Relaxed structures: Im-3m K(110) on P63mc CdSe(11-20)

8 cells of K(110) on 3 of CdSe(11-20), with [1-10] along [1-100]; the film is strained by −0.1% and −0.3% in the plane and +0.2% along its normal. The learned potential PET-MAD placed the film on the substrate, for up to three pairs of terminations. DFT then relaxed up to 6 Å on each side of the interface, with the rest of the substrate held and the rest of the film rigid, and the same atoms of each slab alone.

The interface (Cd66K32Se66), relaxed in r2SCAN+rVV10:
164
Lattice="0 7.4971 0 -21.146 0 0 0 0 50.4" pbc="T T F"
Se -20.407 2.359 7.627
Se -13.358 2.359 7.627
Se -6.309 2.359 7.627
Se -16.883 5.131 7.627
Se -9.834 5.131 7.627
Se -2.785 5.131 7.627
Cd -18.004 2.926 8.323
Cd -10.955 2.926 8.323
Cd -3.907 2.926 8.323
Cd -14.477 4.565 8.322
Cd -7.428 4.565 8.322
Cd -0.38 4.565 8.322
Cd -14.12 1.241 9.868
Cd -7.071 1.241 9.868
Cd -0.022 1.241 9.868
Cd -17.646 6.252 9.868
Cd -10.597 6.252 9.868
Cd -3.549 6.252 9.868
Se -16.798 1.275 9.963
Se -9.749 1.275 9.963
Se -2.7 1.275 9.963
Se -20.323 6.218 9.962
Se -13.274 6.218 9.962
Se -6.225 6.218 9.962
Se -20.309 2.482 12.076
Cd -17.653 2.511 12.142
Se -13.26 2.482 12.076
Cd -10.605 2.511 12.142
Se -6.212 2.482 12.076
Cd -3.556 2.511 12.142
Se -16.785 5.013 12.077
Cd -14.129 4.984 12.143
Se -9.737 5.013 12.077
Cd -7.08 4.984 12.143
Se -2.688 5.013 12.077
Cd -0.031 4.984 12.143
Se -16.752 1.25 14.263
Cd -14.099 1.25 14.263
Se -9.703 1.25 14.263
Cd -7.05 1.25 14.263
Se -2.654 1.25 14.263
Cd -0.002 1.25 14.263
Se -20.276 6.248 14.263
Cd -17.623 6.248 14.263
Se -13.227 6.248 14.263
Cd -10.575 6.248 14.263
Se -6.179 6.248 14.263
Cd -3.526 6.248 14.263
Se -20.276 2.499 16.427
Cd -17.623 2.499 16.427
Se -13.227 2.499 16.427
Cd -10.575 2.499 16.427
Se -6.179 2.499 16.427
Cd -3.526 2.499 16.427
Se -16.752 4.998 16.427
Cd -14.099 4.998 16.427
Se -9.703 4.998 16.427
Cd -7.05 4.998 16.427
Se -2.654 4.998 16.427
Cd -0.002 4.998 16.427
Se -16.752 1.25 18.591
Cd -14.099 1.25 18.591
Se -9.703 1.25 18.591
Cd -7.05 1.25 18.591
Se -2.654 1.25 18.591
Cd -0.002 1.25 18.591
Se -20.276 6.248 18.591
Cd -17.623 6.248 18.591
Se -13.227 6.248 18.591
Cd -10.575 6.248 18.591
Se -6.179 6.248 18.591
Cd -3.526 6.248 18.591
Se -20.276 2.499 20.756
Cd -17.623 2.499 20.756
Se -13.227 2.499 20.756
Cd -10.575 2.499 20.756
Se -6.179 2.499 20.756
Cd -3.526 2.499 20.756
Se -16.752 4.998 20.756
Cd -14.099 4.998 20.756
Se -9.703 4.998 20.756
Cd -7.05 4.998 20.756
Se -2.654 4.998 20.756
Cd -0.002 4.998 20.756
Se -16.752 1.25 22.92
Cd -14.099 1.25 22.92
Se -9.703 1.25 22.92
Cd -7.05 1.25 22.92
Se -2.654 1.25 22.92
Cd -0.002 1.25 22.92
Se -20.276 6.248 22.92
Cd -17.623 6.248 22.92
Se -13.227 6.248 22.92
Cd -10.575 6.248 22.92
Se -6.179 6.248 22.92
Cd -3.526 6.248 22.92
Cd -3.563 2.538 24.989
Cd -17.736 2.55 24.964
Cd -14.095 4.989 25.033
Cd -10.532 2.441 25.105
Se -13.209 2.474 25.11
Se -6.216 2.558 25.072
Se -16.77 5.018 25.1
Se -9.745 4.972 25.107
Se -2.703 5.037 25.087
Cd -0.055 5.014 25.061
Cd -7.082 5.1 25.133
Se -20.372 2.496 25.17
Cd -17.837 6.412 27.103
Cd -3.685 6.422 27.114
Cd -14.192 1.139 27.175
Cd -6.921 1.235 27.221
Se -16.892 1.397 27.245
Se -20.438 6.261 27.241
Se -9.68 1.117 27.288
Se -2.757 1.402 27.264
Cd -10.636 6.098 27.326
Se -13.333 6.151 27.315
Se -6.285 6.143 27.391
Cd -0.078 1.306 27.459
Cd -14.822 4.097 28.214
Cd -18.581 3.266 28.335
Cd -4.257 3.35 28.387
Cd -11.055 2.681 28.83
Se -2.749 5.2 29.329
Se -16.945 5.125 29.362
Se -13.509 2.206 29.61
Se -6.217 2.229 29.6
Se -10.191 4.947 29.656
Se -20.54 2.412 29.806
Cd -20.938 5.671 29.933
K -7.922 7.042 30.059
K -16.344 0.699 30.399
K -3.493 0.567 30.491
K -13.006 5.222 31.062
Cd -5.138 4.944 31.309
K -8.315 3.416 31.697
K -1.669 3.926 32.023
K -18.48 4.21 31.998
K -20.446 0.464 32.388
K -12.644 0.955 34.477
K -4.985 4.373 35.006
K -7.472 0.575 35.15
K -15.253 4.624 35.348
K -2.405 0.621 35.433
K -17.672 0.781 35.493
K -10.247 4.575 35.505
K -20.654 4.407 35.764
K -20.663 0.541 39.048
K -15.376 0.541 39.048
K -10.09 0.541 39.048
K -4.803 0.541 39.048
K -18.02 4.29 39.048
K -12.733 4.29 39.048
K -7.447 4.29 39.048
K -2.16 4.29 39.048
K -18.018 0.54 42.801
K -12.732 0.54 42.801
K -7.446 0.54 42.801
K -2.159 0.54 42.801
K -20.662 4.288 42.801
K -15.375 4.288 42.801
K -10.089 4.288 42.801
K -4.802 4.288 42.801

The strained slab of Im-3m K(110) alone (K32), relaxed in r2SCAN+rVV10:
32
Lattice="0 7.4971 0 -21.146 0 0 0 0 25.6" pbc="T T F"
K -20.62 0.781 7.196
K -15.345 0.796 7.198
K -10.046 0.797 7.206
K -4.767 0.8 7.199
K -17.986 4.539 7.213
K -12.691 4.545 7.199
K -7.416 4.55 7.213
K -2.091 4.54 7.203
K -18.006 0.448 10.936
K -7.44 0.439 10.939
K -2.153 0.442 10.934
K -12.733 0.459 10.932
K -15.362 4.197 10.935
K -10.079 4.192 10.941
K -4.788 4.192 10.932
K -20.647 4.193 10.955
K -20.665 0.411 14.65
K -15.378 0.411 14.65
K -10.092 0.411 14.65
K -4.805 0.411 14.65
K -18.021 4.159 14.65
K -12.735 4.159 14.65
K -7.448 4.159 14.65
K -2.162 4.159 14.65
K -18.02 0.41 18.404
K -12.734 0.41 18.404
K -7.447 0.41 18.404
K -2.161 0.41 18.404
K -20.663 4.158 18.404
K -15.377 4.158 18.404
K -10.091 4.158 18.404
K -4.804 4.158 18.404
